Relaxed structures: Fd-3m Si(110) on F-43m GaAs(110)

1 cell of Si(110) on 1 of GaAs(110), with [1-10] along [1-10]; the film is strained by +4.0% and +4.0% in the plane and −1.8% along its normal. The learned potential PET-MAD placed the film on the substrate, for up to three pairs of terminations. DFT then relaxed up to 6 Å on each side of the interface, with the rest of the substrate held and the rest of the film rigid, and the same atoms of each slab alone.

The strained slab of Fd-3m Si(110) alone (H2Si24), relaxed in r2SCAN+rVV10:
26
Lattice="3.9949 0 0 0 5.6497 0 0 0 35.84" pbc="T T F"
Si 3.982 1.561 6.919
Si 1.985 2.634 7.534
Si 3.983 0.16 8.817
Si 1.985 4.51 8.842
Si 3.983 1.569 10.71
Si 1.985 2.939 10.691
Si 3.984 0.121 12.595
Si 1.984 4.392 12.595
Si 3.982 1.567 14.48
Si 1.986 2.946 14.481
Si 3.984 0.121 16.366
Si 1.984 4.392 16.366
Si 3.982 1.567 18.251
Si 1.986 2.946 18.252
Si 3.984 0.121 20.137
Si 1.984 4.392 20.136
Si 3.982 1.567 22.022
Si 1.986 2.946 22.022
Si 3.988 0.122 23.904
Si 1.988 4.397 23.901
Si 3.991 1.584 25.778
Si 1.994 2.94 25.78
Si 0.001 0.095 27.606
Si 1.997 4.432 27.607
H 0.002 0.872 28.885
H 2 3.653 28.884
